Relaxed point defects in Ag2CdSnTe2Se2 (Fmm2)

Each is one defect in a periodic cell, named by the atoms that it adds and removes. Nearby atoms may have rearranged, and its site needn't be the most stable one. Unless it was free, the lattice is the bulk crystal's, which may come from another functional.

Ag in place of one Te atom (Ag13Cd6Se12Sn6Te11, charge -1), relaxed in r2SCAN+rVV10:
48
Lattice="-4.3257 8.9173 6.2887 -4.3257 8.9173 -6.2887 -8.6515 -8.9173 0" pbc="T T T"
Ag -10.846 2.292 -6.048
Se -10.755 -0.032 -4.898
Se -6.395 4.419 -4.916
Se -10.931 4.577 -4.874
Se -6.555 8.886 -4.927
Cd -8.641 4.451 -3.456
Sn -4.304 4.4 -3.356
Cd -4.339 8.905 -3.41
Sn -8.644 -0.014 -3.328
Sn -12.986 4.467 -3.298
Sn -8.646 8.94 -3.336
Te -8.597 -2.328 -1.766
Te -12.994 2.228 -1.679
Te -4.075 2.181 -1.683
Te -8.611 2.255 -1.691
Te -4.35 6.627 -1.707
Te -12.955 6.681 -1.658
Te -8.717 6.67 -1.722
Te -8.681 11.216 -1.741
Ag -10.771 -2.192 -0.133
Ag -6.353 2.23 -0.121
Ag -6.546 6.577 -0.052
Ag -10.891 11.114 -0.082
Ag -6.494 -2.102 -0.012
Ag -10.796 2.176 -0.01
Ag -15.16 6.639 -0.023
Ag -6.547 11.064 0.015
Ag -10.76 15.549 -0.047
Ag -10.821 6.675 0.087
Ag -2.113 2.318 0.282
Se -10.866 -0.056 1.337
Se -6.432 8.81 1.319
Se -6.418 0.068 1.417
Se -10.752 4.4 1.403
Se -6.579 4.395 1.412
Se -10.868 8.933 1.41
Se -6.537 13.328 1.383
Se -10.734 -4.319 1.451
Cd -8.693 -0.039 2.829
Cd -8.597 8.862 2.832
Sn -12.987 0.346 2.911
Cd -12.983 4.322 2.893
Cd -4.358 4.631 2.911
Sn -8.671 4.401 2.961
Te -8.847 2.177 4.627
Te -8.642 6.632 4.601
Te -4.305 6.899 4.556
Ag -12.99 2.332 4.794

Ag in place of one Sn atom (Ag13Cd6Se12Sn5Te12, charge -3), relaxed in r2SCAN+rVV10:
48
Lattice="-4.3257 8.9173 6.2887 -4.3257 8.9173 -6.2887 -8.6515 -8.9173 0" pbc="T T T"
Se -10.725 0.017 -4.9
Se -6.402 4.433 -4.879
Se -10.902 4.49 -4.879
Se -6.576 8.91 -4.905
Cd -8.652 4.463 -3.426
Cd -4.328 8.92 -3.408
Sn -8.663 -0.002 -3.333
Sn -4.304 4.443 -3.336
Sn -13.001 4.482 -3.334
Sn -8.637 8.922 -3.334
Te -8.65 -2.259 -1.765
Te -8.657 11.173 -1.757
Te -8.633 2.234 -1.705
Te -4.316 2.226 -1.685
Te -12.979 2.264 -1.674
Te -12.988 6.696 -1.681
Te -8.656 6.685 -1.702
Te -4.312 6.657 -1.675
Ag -6.516 -6.649 -0.012
Ag -10.754 -2.178 0.029
Ag -6.527 -2.201 -0.007
Ag -10.788 2.209 0.028
Ag -6.477 2.248 0.029
Ag -2.129 2.282 0.033
Ag -15.179 6.655 0.045
Ag -10.823 6.671 0.02
Ag -6.505 6.718 0.033
Ag -10.786 11.124 0.002
Ag -6.546 11.106 0.024
Ag -10.787 15.579 -0.009
Se -10.772 -4.419 1.442
Se -10.858 0.012 1.354
Se -6.393 0.006 1.418
Se -10.733 4.452 1.425
Se -6.562 4.468 1.423
Se -10.906 8.907 1.415
Se -6.438 8.913 1.355
Se -6.529 13.342 1.439
Cd -8.734 0 2.789
Cd -8.565 8.922 2.785
Ag -12.974 0.001 2.885
Cd -12.96 4.257 3.004
Sn -8.649 4.46 2.962
Cd -4.346 4.658 3.012
Te -8.639 2.231 4.594
Te -8.661 6.687 4.594
Te -12.985 2.102 4.657
Te -4.315 6.813 4.657

Ag in place of one Sn atom (Ag13Cd6Se12Sn5Te12, charge -2, atomic moments summing to 0.7 μB), relaxed in r2SCAN+rVV10:
48
Lattice="-4.3257 8.9173 6.2887 -4.3257 8.9173 -6.2887 -8.6515 -8.9173 0" pbc="T T T"
Se -10.714 0.003 -4.89
Se -6.401 4.431 -4.88
Se -10.904 4.488 -4.883
Se -6.586 8.917 -4.899
Cd -8.654 4.464 -3.418
Cd -4.329 8.921 -3.408
Sn -8.649 -0.021 -3.338
Sn -12.995 4.471 -3.331
Sn -4.309 4.451 -3.33
Sn -8.651 8.94 -3.341
Te -8.629 -2.277 -1.749
Te -8.616 2.214 -1.708
Te -4.31 2.235 -1.686
Te -12.977 2.258 -1.676
Te -12.989 6.685 -1.687
Te -8.676 6.707 -1.707
Te -4.32 6.664 -1.676
Te -8.68 11.192 -1.749
Ag -6.518 -6.655 0.015
Ag -10.755 -2.169 0.007
Ag -6.5 -2.198 0.002
Ag -10.777 2.196 0.012
Ag -6.466 2.264 0.039
Ag -2.124 2.289 0.047
Ag -10.835 6.657 0.033
Ag -6.519 6.732 0.018
Ag -10.81 11.119 0.009
Ag -6.55 11.099 0.001
Ag -10.772 15.575 0.009
Ag -15.175 6.643 0.056
Se -10.76 -4.403 1.43
Se -10.857 0.005 1.359
Se -6.399 0.014 1.41
Se -10.731 4.427 1.422
Se -6.567 4.493 1.42
Se -10.9 8.9 1.41
Se -6.444 8.922 1.36
Se -6.543 13.325 1.429
Cd -8.728 -0.002 2.8
Cd -8.572 8.925 2.801
Ag -12.976 0.005 2.87
Cd -12.969 4.253 2.982
Sn -8.65 4.462 2.965
Cd -4.338 4.664 2.984
Te -8.656 2.233 4.594
Te -8.642 6.687 4.597
Te -12.98 2.068 4.665
Te -4.311 6.852 4.66

Cd in place of one Se atom (Ag12Cd7Se11Sn6Te12, charge +2), relaxed in r2SCAN+rVV10:
48
Lattice="-4.3257 8.9173 6.2887 -4.3257 8.9173 -6.2887 -8.6515 -8.9173 0" pbc="T T T"
Ag -6.476 6.671 -6.255
Se -10.787 -0.008 -4.897
Se -10.877 4.373 -4.895
Se -6.355 4.44 -4.912
Se -6.469 8.915 -4.925
Cd -12.954 -0.008 -3.393
Sn -8.701 -0.004 -3.397
Sn -12.929 4.482 -3.364
Cd -8.606 4.461 -3.441
Sn -4.323 4.441 -3.322
Sn -8.462 8.913 -3.307
Te -8.493 -2.158 -1.668
Te -8.524 2.185 -1.721
Te -4.288 2.257 -1.662
Te -8.657 6.677 -1.706
Te -8.634 11.128 -1.672
Te -13.168 2.235 -1.64
Te -13.075 6.633 -1.647
Te -4.506 6.699 -1.605
Ag -10.778 -2.621 -0.375
Ag -10.794 2.635 -0.39
Ag -6.689 -6.742 -0.012
Ag -10.846 6.613 -0.02
Ag -15.323 6.747 -0.048
Ag -10.843 11.141 -0.028
Ag -6.376 -2.285 0.143
Ag -6.415 2.21 0.062
Ag -2.144 2.266 0.069
Cd -11.734 0.014 0.232
Ag -6.648 6.701 0.192
Ag -6.608 11.221 0.233
Se -10.99 8.885 1.325
Se -10.733 -4.441 1.446
Se -6.203 -0.014 1.409
Se -10.756 4.436 1.442
Se -6.595 4.413 1.406
Se -6.584 13.508 1.435
Se -6.661 8.947 1.465
Sn -4.411 8.928 2.765
Cd -4.372 4.444 2.905
Cd -13.006 4.488 2.919
Cd -8.883 8.914 2.948
Sn -8.645 4.456 2.957
Cd -7.895 0.024 3.367
Te -13.064 2.169 4.493
Te -4.408 6.759 4.478
Te -8.639 6.654 4.617
Te -8.768 2.289 4.668

Cd in place of one Se atom (Ag12Cd7Se11Sn6Te12, charge -2), loosely relaxed in r2SCAN+rVV10:
48
Lattice="-4.3257 8.9173 6.2887 -4.3257 8.9173 -6.2887 -8.6515 -8.9173 0" pbc="T T T"
Ag -6.438 6.519 -6.119
Se -6.573 4.159 -5.065
Se -10.8 -0.061 -4.949
Se -11.005 4.321 -4.837
Se -6.413 8.794 -4.774
Cd -8.665 4.403 -3.522
Sn -8.746 -0.071 -3.405
Cd -12.862 0.083 -3.251
Sn -4.602 4.978 -3.336
Sn -8.526 8.862 -3.264
Sn -13.006 4.569 -3.202
Te -8.289 -2.283 -1.796
Te -8.445 2.13 -1.76
Te -12.912 6.952 -1.847
Te -4.298 2.579 -1.687
Te -8.54 6.578 -1.68
Te -8.612 11.119 -1.688
Te -13.013 2.366 -1.528
Te -3.995 7.331 -1.007
Ag -10.36 -2.88 -0.232
Ag -10.605 2.562 -0.233
Ag -15.076 6.583 -0.161
Ag -10.885 10.875 -0.169
Ag -10.819 6.573 -0.053
Ag -2.26 2.107 0.127
Ag -6.319 2.189 0.098
Ag -6.449 6.761 0.125
Ag -6.277 -2.34 0.228
Ag -6.578 11.144 0.207
Cd -10.913 -0.141 0.699
Se -6.624 4.448 1.405
Se -10.961 8.792 1.409
Se -6.669 13.444 1.429
Se -6.226 -0.042 1.454
Se -10.786 4.435 1.503
Se -2.136 4.335 1.602
Se -6.794 8.944 1.565
Cd -8.798 0.152 2.343
Sn -4.402 8.993 2.708
Cd -13.17 4.336 2.901
Sn -8.669 4.507 3.002
Cd -4.465 4.575 3.017
Cd -8.906 9.15 3.127
Te -8.716 2.147 4.437
Te -13.129 2.154 4.638
Te -4.394 6.847 4.61
Te -8.583 6.724 4.651
Ag -10.862 2.161 6.168

Cd in place of one Se atom (Ag12Cd7Se11Sn6Te12, charge -4), loosely relaxed in r2SCAN+rVV10:
48
Lattice="-4.3257 8.9173 6.2887 -4.3257 8.9173 -6.2887 -8.6515 -8.9173 0" pbc="T T T"
Ag -6.479 6.651 -6.039
Se -10.919 -0.022 -4.86
Se -11.092 4.341 -4.918
Se -6.415 8.911 -4.708
Cd -8.769 4.426 -3.715
Sn -4.563 4.83 -3.502
Sn -8.799 -0.043 -3.409
Sn -8.622 8.888 -3.32
Cd -12.939 -0.009 -3.012
Sn -13.017 4.558 -2.94
Te -13.002 7.326 -1.95
Te -8.453 -2.303 -1.853
Te -8.388 2.22 -1.887
Te -8.596 6.568 -1.78
Te -4.281 2.508 -1.731
Te -8.642 11.117 -1.69
Te -12.632 2.062 -1.109
Te -3.966 6.813 -1.132
Ag -11.04 10.86 -0.302
Ag -10.944 6.638 -0.23
Ag -15.014 6.693 -0.197
Ag -6.476 6.807 0.013
Ag -6.429 -2.32 0.135
Ag -2.217 2.238 0.12
Ag -6.329 2.326 0.098
Ag -6.488 11.07 0.061
Ag -10.082 2.313 0.246
Ag -10.117 -2.423 0.301
Cd -11.488 -0.043 0.521
Se -10.974 13.077 1.061
Se -6.594 13.422 1.272
Se -6.291 0.012 1.363
Se -10.732 4.549 1.427
Se -6.68 4.539 1.442
Se -11.029 8.807 1.38
Se -2.16 4.397 1.624
Se -6.874 8.917 1.552
Cd -9.074 0.02 1.901
Cd -13.093 4.29 2.756
Sn -4.528 8.912 2.779
Cd -4.461 4.574 2.935
Sn -8.71 4.471 3.113
Cd -9.003 9.082 3.115
Te -8.793 1.874 4.223
Te -13.095 2.165 4.597
Te -8.61 6.765 4.697
Te -4.432 6.797 4.661
Ag -10.761 2.175 6.142

Cd in place of one Se atom (Ag12Cd7Se11Sn6Te12, charge +1, atomic moments summing to 0.6 μB), loosely relaxed in r2SCAN+rVV10:
48
Lattice="-4.3257 8.9173 6.2887 -4.3257 8.9173 -6.2887 -8.6515 -8.9173 0" pbc="T T T"
Ag -6.505 6.651 -6.189
Se -10.773 -0.013 -4.894
Se -10.912 4.381 -4.858
Se -6.417 4.368 -4.943
Se -6.453 8.925 -4.905
Cd -12.928 0.014 -3.356
Sn -8.687 -0.011 -3.402
Sn -4.38 4.434 -3.352
Sn -13.007 4.492 -3.368
Cd -8.634 4.456 -3.428
Sn -8.462 8.91 -3.306
Te -8.454 -2.168 -1.686
Te -8.481 2.181 -1.734
Te -13.096 2.286 -1.657
Te -4.307 2.252 -1.673
Te -13.144 6.677 -1.685
Te -8.686 6.674 -1.704
Te -4.475 6.664 -1.656
Te -8.648 11.129 -1.689
Ag -10.748 -2.628 -0.419
Ag -10.723 2.689 -0.387
Ag -10.905 11.066 -0.111
Ag -6.747 -6.734 0.019
Ag -10.903 6.595 -0.046
Ag -15.37 6.714 -0.002
Ag -6.398 2.225 0.09
Ag -2.197 2.302 0.115
Ag -6.616 6.727 0.137
Ag -6.363 -2.3 0.15
Ag -6.573 11.18 0.172
Cd -11.312 0.031 0.271
Se -10.966 8.863 1.333
Se -6.199 -0.02 1.399
Se -6.61 4.435 1.399
Se -6.594 13.462 1.449
Se -10.81 -4.381 1.455
Se -10.796 4.439 1.47
Se -6.574 8.939 1.475
Sn -12.904 0.012 2.757
Sn -8.663 4.482 2.943
Cd -8.806 8.917 2.915
Cd -13.048 4.439 2.981
Cd -4.416 4.5 2.957
Cd -7.979 0.042 3.297
Te -4.457 6.776 4.547
Te -13.125 2.155 4.561
Te -8.857 2.284 4.611
Te -8.633 6.664 4.619

Cd in place of one Te atom (Ag12Cd7Se12Sn6Te11, charge +2), loosely relaxed in r2SCAN+rVV10:
48
Lattice="-4.3257 8.9173 6.2887 -4.3257 8.9173 -6.2887 -8.6515 -8.9173 0" pbc="T T T"
Ag -6.499 6.66 -6.242
Ag -10.651 2.148 -5.814
Se -6.446 4.359 -5.004
Se -10.958 4.497 -4.918
Se -6.569 8.917 -4.904
Se -10.726 -0.197 -4.808
Cd -8.685 4.551 -3.462
Cd -13.004 0.076 -3.39
Sn -4.448 4.546 -3.409
Sn -8.622 0.045 -3.296
Sn -12.962 4.461 -3.285
Sn -8.618 8.987 -3.284
Te -4.214 2.196 -1.85
Te -8.502 2.301 -1.716
Te -12.93 6.679 -1.674
Te -8.674 6.736 -1.688
Te -4.37 6.686 -1.715
Te -8.602 -2.141 -1.583
Te -12.979 2.255 -1.631
Te -8.711 11.198 -1.625
Ag -11.109 11.062 -0.234
Ag -10.711 2.109 -0.094
Ag -10.871 -2.222 -0.046
Ag -6.39 2.194 0.033
Ag -6.523 6.41 -0.031
Ag -15.101 6.524 -0.021
Ag -6.373 -2.171 0.055
Ag -10.81 6.687 0.094
Ag -6.531 10.932 0.063
Ag -2.487 2.322 0.289
Se -10.628 4.365 1.295
Se -10.702 -4.373 1.441
Se -10.898 -0.038 1.385
Se -6.293 8.679 1.351
Se -10.93 8.956 1.376
Se -6.357 0.012 1.452
Se -6.502 4.344 1.518
Se -6.502 13.204 1.513
Cd -12.769 5.058 2.568
Cd -8.609 8.733 2.667
Cd -8.653 -0.043 2.836
Sn -12.908 0.2 2.996
Sn -8.636 4.424 2.975
Cd -4.262 4.599 3.011
Cd -5.769 11.378 3.631
Te -9.059 2.184 4.539
Te -8.624 6.663 4.575
Te -4.317 6.881 4.673

Cd in place of one Te atom (Ag12Cd7Se12Sn6Te11, charge +1, atomic moments summing to 0.6 μB), loosely relaxed in r2SCAN+rVV10:
48
Lattice="-4.3257 8.9173 6.2887 -4.3257 8.9173 -6.2887 -8.6515 -8.9173 0" pbc="T T T"
Ag -10.704 2.243 -5.947
Se -10.752 -0.088 -4.859
Se -6.426 4.333 -4.939
Se -10.971 4.55 -4.929
Se -6.566 8.807 -4.905
Cd -8.686 4.509 -3.46
Sn -4.319 4.463 -3.457
Cd -4.346 8.916 -3.374
Sn -8.636 0.074 -3.339
Sn -12.977 4.46 -3.296
Sn -8.653 8.926 -3.32
Te -4.049 2.175 -1.83
Te -8.615 -2.125 -1.678
Te -12.983 2.236 -1.673
Te -8.542 2.289 -1.695
Te -4.388 6.604 -1.729
Te -12.914 6.691 -1.699
Te -8.68 6.708 -1.692
Te -8.694 11.151 -1.694
Ag -11.057 11.102 -0.23
Ag -10.846 -2.176 -0.111
Ag -6.274 2.224 -0.106
Ag -15.119 6.655 -0.076
Ag -6.454 -2.11 0.012
Ag -10.755 2.152 -0.047
Ag -6.524 6.508 0.004
Ag -6.532 11.019 0.039
Ag -10.8 15.482 -0.032
Ag -10.806 6.727 0.102
Ag -2.502 2.285 0.505
Se -10.734 4.41 1.336
Se -6.319 8.767 1.333
Se -6.537 13.33 1.332
Se -10.713 -4.322 1.424
Se -10.977 -0.037 1.373
Se -6.383 0.072 1.41
Se -6.582 4.341 1.449
Se -10.904 8.997 1.387
Cd -8.584 8.763 2.712
Cd -8.711 -0.076 2.761
Cd -12.911 4.651 2.823
Sn -8.699 4.407 2.937
Cd -4.339 4.531 2.928
Sn -12.982 0.198 3.041
Te -9.011 2.154 4.511
Cd -13.896 2.57 4.451
Te -8.65 6.628 4.567
Te -4.319 6.778 4.585

Cd in place of one Sn atom (Ag12Cd7Se12Sn5Te12, charge -2), relaxed in r2SCAN+rVV10:
48
Lattice="-4.3257 8.9173 6.2887 -4.3257 8.9173 -6.2887 -8.6515 -8.9173 0" pbc="T T T"
Se -10.729 0.018 -4.896
Se -6.399 4.446 -4.875
Se -10.904 4.48 -4.869
Se -6.573 8.915 -4.899
Cd -8.65 4.468 -3.418
Cd -4.328 8.924 -3.403
Sn -8.663 0.005 -3.342
Sn -12.996 4.472 -3.329
Sn -4.309 4.45 -3.335
Sn -8.638 8.915 -3.337
Te -8.652 -2.225 -1.741
Te -8.64 2.227 -1.709
Te -4.324 2.236 -1.684
Te -12.975 2.258 -1.672
Te -12.977 6.684 -1.677
Te -8.64 6.694 -1.7
Te -4.314 6.663 -1.677
Te -8.656 11.137 -1.731
Ag -6.505 -6.657 0.003
Ag -10.78 -2.206 0.032
Ag -6.518 -2.222 0.007
Ag -10.791 2.21 0.031
Ag -6.488 2.233 0.025
Ag -2.138 2.253 0.015
Ag -15.169 6.69 0.028
Ag -10.807 6.681 0.018
Ag -6.487 6.708 0.042
Ag -10.798 11.142 0.017
Ag -6.521 11.131 0.023
Ag -10.807 15.599 0.003
Se -10.75 -4.443 1.427
Se -10.829 0.001 1.363
Se -6.387 -0.003 1.41
Se -10.723 4.457 1.408
Se -6.576 4.456 1.407
Se -10.911 8.913 1.405
Se -6.468 8.921 1.361
Se -6.553 13.365 1.418
Cd -8.695 -0.003 2.829
Cd -8.604 8.925 2.825
Cd -12.971 4.356 2.946
Cd -4.325 8.917 2.92
Sn -8.652 4.459 2.958
Cd -4.339 4.557 2.954
Te -12.973 2.202 4.634
Te -8.64 2.236 4.599
Te -8.665 6.682 4.596
Te -4.327 6.714 4.639

Sn in place of one Se atom (Ag12Cd6Se11Sn7Te12, charge -2), loosely relaxed in r2SCAN+rVV10:
48
Lattice="-4.3257 8.9173 6.2887 -4.3257 8.9173 -6.2887 -8.6515 -8.9173 0" pbc="T T T"
Ag -6.449 6.743 -6.134
Se -6.508 4.379 -5.004
Se -10.798 -0.01 -4.88
Se -11.02 4.412 -4.88
Se -6.467 8.953 -4.756
Cd -8.733 4.458 -3.54
Sn -8.718 -0.029 -3.352
Sn -4.449 4.554 -3.361
Sn -8.622 8.911 -3.304
Cd -12.912 0.039 -3.209
Sn -13.094 4.383 -3.234
Te -8.467 2.236 -1.783
Te -13.017 6.783 -1.807
Te -8.492 -2.265 -1.738
Te -4.328 2.3 -1.685
Te -8.572 6.637 -1.718
Te -8.603 11.12 -1.646
Te -4.146 6.689 -1.517
Te -12.736 2.238 -1.416
Ag -10.835 6.695 -0.17
Ag -10.557 -2.507 0.014
Ag -2.152 2.165 -0.023
Ag -15.137 6.67 -0.041
Ag -6.422 6.766 0.032
Ag -10.845 11.052 -0.041
Ag -6.417 11.088 0.049
Ag -6.425 -2.235 0.142
Ag -6.408 2.275 0.121
Ag -10.439 2.611 0.053
Sn -11.052 0.041 0.723
Se -6.615 4.513 1.438
Se -10.971 8.853 1.388
Se -6.623 13.368 1.39
Se -6.367 0.02 1.455
Se -2.2 4.341 1.458
Se -10.724 4.659 1.531
Se -6.629 8.913 1.511
Cd -8.92 -0.006 2.526
Sn -4.315 8.887 2.771
Cd -13.074 4.368 2.875
Cd -4.406 4.499 2.959
Cd -8.825 8.931 2.978
Sn -8.645 4.464 3.065
Te -8.647 2.104 4.514
Te -12.995 2.145 4.575
Te -4.386 6.758 4.621
Te -8.611 6.686 4.699
Ag -10.796 2.211 6.238

Sn in place of one Se atom (Ag12Cd6Se11Sn7Te12, charge -1, atomic moments summing to 0.6 μB), relaxed in r2SCAN+rVV10:
48
Lattice="-4.3257 8.9173 6.2887 -4.3257 8.9173 -6.2887 -8.6515 -8.9173 0" pbc="T T T"
Ag -6.462 6.725 -6.169
Se -6.464 4.41 -4.951
Se -10.791 -0.019 -4.899
Se -10.985 4.395 -4.869
Se -6.509 8.94 -4.791
Cd -8.708 4.472 -3.478
Sn -8.716 -0.02 -3.37
Sn -4.412 4.487 -3.351
Cd -12.937 0.024 -3.282
Sn -13.045 4.453 -3.261
Sn -8.624 8.923 -3.293
Te -8.435 -2.242 -1.751
Te -8.42 2.217 -1.77
Te -12.967 6.76 -1.765
Te -4.312 2.282 -1.673
Te -8.624 6.668 -1.695
Te -8.613 11.137 -1.656
Te -4.269 6.657 -1.605
Te -12.881 2.269 -1.541
Ag -10.61 -2.574 -0.187
Ag -10.542 2.591 -0.147
Ag -15.128 6.666 -0.057
Ag -10.839 6.648 -0.042
Ag -6.482 6.767 0.045
Ag -10.818 11.088 -0.002
Ag -2.173 2.225 0.062
Ag -6.468 11.09 0.079
Ag -6.395 -2.243 0.177
Ag -6.369 2.266 0.159
Sn -10.921 -0.01 0.756
Se -6.615 4.51 1.439
Se -10.959 8.868 1.387
Se -6.627 13.381 1.396
Se -6.361 0.013 1.474
Se -2.167 4.425 1.489
Se -10.744 4.52 1.511
Se -6.585 8.915 1.514
Cd -8.869 0.033 2.632
Sn -12.919 -0.002 2.776
Cd -13.086 4.371 2.91
Sn -8.653 4.452 3.044
Cd -4.413 4.525 2.984
Cd -8.796 8.918 2.963
Te -13.041 2.148 4.596
Te -8.633 2.16 4.572
Te -4.379 6.788 4.618
Te -8.625 6.666 4.681
Ag -10.833 2.201 6.229

Sn in place of one Ag atom (Ag11Cd6Se12Sn7Te12, charge +3), loosely relaxed in r2SCAN+rVV10:
48
Lattice="-4.3257 8.9173 6.2887 -4.3257 8.9173 -6.2887 -8.6515 -8.9173 0" pbc="T T T"
Se -10.742 0.102 -4.893
Se -10.889 4.355 -4.897
Se -6.331 4.489 -4.906
Se -6.65 8.885 -4.911
Cd -8.492 4.483 -3.381
Cd -4.497 8.893 -3.38
Sn -8.519 0.081 -3.3
Sn -13.117 4.374 -3.299
Sn -4.283 4.47 -3.329
Sn -8.703 8.901 -3.333
Te -8.71 -2.144 -1.691
Te -13.006 2.188 -1.663
Te -4.284 2.234 -1.714
Te -8.623 2.267 -1.664
Te -12.934 6.597 -1.687
Te -8.661 6.702 -1.681
Te -4.319 6.671 -1.68
Te -8.7 11.137 -1.718
Ag -6.517 -2.302 -0.023
Ag -10.842 -2.165 0.043
Ag -10.816 2.231 -0.023
Ag -6.44 2.173 0.009
Ag -10.8 6.626 0.035
Ag -6.492 6.691 0.026
Ag -15.127 6.76 -0.01
Ag -6.547 11.203 0.001
Ag -2.274 2.248 0.157
Ag -10.708 11.128 0.163
Se -10.777 -4.404 1.381
Se -6.43 -0.065 1.376
Se -10.881 0.054 1.412
Se -10.749 4.402 1.411
Se -6.605 4.423 1.361
Se -10.853 8.856 1.381
Se -6.376 8.952 1.364
Se -6.553 13.43 1.376
Cd -8.652 -0.133 2.849
Cd -12.98 4.594 2.844
Sn -8.664 4.541 2.901
Cd -4.385 4.469 2.865
Sn -4.317 8.833 2.902
Cd -8.599 8.908 2.868
Te -13.139 2.227 4.625
Te -8.485 2.229 4.629
Te -8.658 6.675 4.612
Te -4.325 6.695 4.613
Sn -10.815 2.23 6.15
Ag -6.494 6.689 6.283

Sn in place of one Ag atom (Ag11Cd6Se12Sn7Te12, charge +1), relaxed in r2SCAN+rVV10:
48
Lattice="-4.3257 8.9173 6.2887 -4.3257 8.9173 -6.2887 -8.6515 -8.9173 0" pbc="T T T"
Ag -6.48 6.683 -6.178
Sn -10.8 2.24 -6.077
Se -6.403 4.439 -4.865
Se -6.591 8.926 -4.868
Se -10.758 -0.353 -4.763
Se -10.889 4.82 -4.763
Sn -8.636 -0.059 -3.298
Sn -4.318 4.429 -3.325
Sn -13.011 4.516 -3.296
Cd -8.598 4.502 -3.334
Sn -8.68 8.94 -3.329
Cd -4.4 8.874 -3.335
Te -8.636 -2.258 -1.651
Te -8.68 2.193 -1.716
Te -4.302 2.228 -1.667
Te -12.948 2.264 -1.718
Te -4.322 6.622 -1.658
Te -8.643 6.751 -1.653
Te -8.693 11.141 -1.676
Te -12.995 6.715 -1.65
Ag -6.4 -2.059 -0.132
Ag -15.201 6.498 -0.085
Ag -6.485 11.104 -0.062
Ag -10.807 -2.27 0.027
Ag -10.816 2.229 0.014
Ag -2.126 2.225 0.039
Ag -6.507 2.252 -0.033
Ag -10.821 6.731 0.016
Ag -6.482 6.694 0.027
Ag -10.877 11.148 0.029
Se -10.905 -0.013 1.348
Se -10.739 4.472 1.344
Se -10.728 -4.472 1.418
Se -6.406 0.062 1.39
Se -6.584 4.455 1.359
Se -10.916 8.925 1.411
Se -6.391 8.922 1.375
Se -6.589 13.275 1.394
Cd -8.666 -0.071 2.804
Cd -12.98 4.532 2.803
Cd -4.354 4.445 2.869
Sn -8.666 4.525 2.872
Cd -8.643 8.946 2.859
Sn -4.317 8.865 2.896
Te -13.002 2.223 4.513
Te -8.631 2.251 4.482
Te -8.548 6.684 4.561
Te -4.393 6.696 4.581

Sn in place of one Ag atom (Ag11Cd6Se12Sn7Te12, charge +2, atomic moments summing to 0.7 μB), loosely relaxed in r2SCAN+rVV10:
48
Lattice="-4.3257 8.9173 6.2887 -4.3257 8.9173 -6.2887 -8.6515 -8.9173 0" pbc="T T T"
Se -6.362 4.481 -4.896
Se -6.619 8.887 -4.896
Se -10.726 -0.064 -4.79
Se -10.898 4.506 -4.815
Cd -8.536 4.483 -3.37
Cd -4.448 8.879 -3.363
Sn -8.548 0.019 -3.273
Sn -13.078 4.435 -3.285
Sn -4.303 4.455 -3.327
Sn -8.683 8.917 -3.328
Te -8.673 -2.203 -1.658
Te -13.003 2.212 -1.683
Te -8.626 2.243 -1.672
Te -4.307 2.23 -1.701
Te -12.952 6.652 -1.667
Te -8.666 6.714 -1.679
Te -4.312 6.651 -1.672
Te -8.687 11.142 -1.702
Ag -6.468 -2.251 -0.033
Ag -10.82 2.226 -0.045
Ag -6.456 2.187 0.02
Ag -10.803 6.641 0.043
Ag -15.145 6.71 -0.018
Ag -6.494 6.69 -0.002
Ag -6.531 11.186 -0.002
Ag -10.812 15.603 -0.001
Ag -10.831 -2.178 0.051
Ag -2.249 2.241 0.145
Ag -10.754 11.129 0.139
Se -6.581 4.445 1.35
Se -6.393 8.932 1.344
Se -10.756 -4.418 1.396
Se -10.887 0.048 1.395
Se -6.411 -0.037 1.383
Se -10.739 4.409 1.387
Se -10.877 8.87 1.396
Se -6.58 13.401 1.373
Cd -8.65 -0.1 2.838
Cd -12.985 4.582 2.812
Sn -8.65 4.518 2.88
Cd -4.368 4.468 2.872
Cd -8.611 8.918 2.861
Sn -4.334 8.863 2.882
Te -13.171 2.237 4.52
Te -8.5 2.239 4.548
Te -8.631 6.667 4.583
Te -4.33 6.717 4.592
Sn -10.842 2.222 6.231

Sn in place of one Cd atom (Ag12Cd5Se12Sn7Te12, charge +2), loosely relaxed in r2SCAN+rVV10:
48
Lattice="-4.3257 8.9173 6.2887 -4.3257 8.9173 -6.2887 -8.6515 -8.9173 0" pbc="T T T"
Se -10.792 0.006 -4.865
Se -10.905 4.451 -4.915
Se -6.395 4.471 -4.922
Se -6.506 8.921 -4.86
Sn -12.976 0.003 -3.36
Sn -4.301 4.398 -3.426
Sn -13.002 4.521 -3.421
Cd -8.648 4.461 -3.442
Sn -8.605 -0.004 -3.275
Sn -8.701 8.92 -3.269
Te -8.664 -2.242 -1.688
Te -8.664 2.237 -1.695
Te -12.959 2.253 -1.698
Te -4.348 2.262 -1.676
Te -12.956 6.651 -1.665
Te -8.625 6.679 -1.69
Te -4.336 6.662 -1.702
Te -8.64 11.158 -1.686
Ag -10.813 -2.214 0.022
Ag -6.503 -2.227 0.016
Ag -2.159 -2.205 -0.002
Ag -6.52 2.226 0.027
Ag -2.154 2.215 -0.017
Ag -15.157 6.717 -0.005
Ag -10.779 6.685 0.021
Ag -10.803 11.145 0.022
Ag -6.493 11.132 0.017
Ag -10.788 2.213 0.053
Ag -6.504 6.707 0.058
Se -10.766 -4.472 1.361
Se -10.898 -0.012 1.404
Se -6.376 -0.003 1.393
Se -10.709 4.456 1.39
Se -6.588 4.455 1.387
Se -10.927 8.912 1.386
Se -6.401 8.928 1.405
Se -6.535 13.386 1.354
Cd -8.648 -0.007 2.884
Cd -12.947 4.444 2.861
Cd -4.358 4.477 2.865
Cd -8.66 8.921 2.877
Sn -8.649 4.457 2.968
Sn -4.325 8.917 2.952
Te -12.974 2.214 4.583
Te -8.633 2.229 4.611
Te -8.664 6.685 4.61
Te -4.327 6.703 4.586
Ag -10.82 2.231 6.278
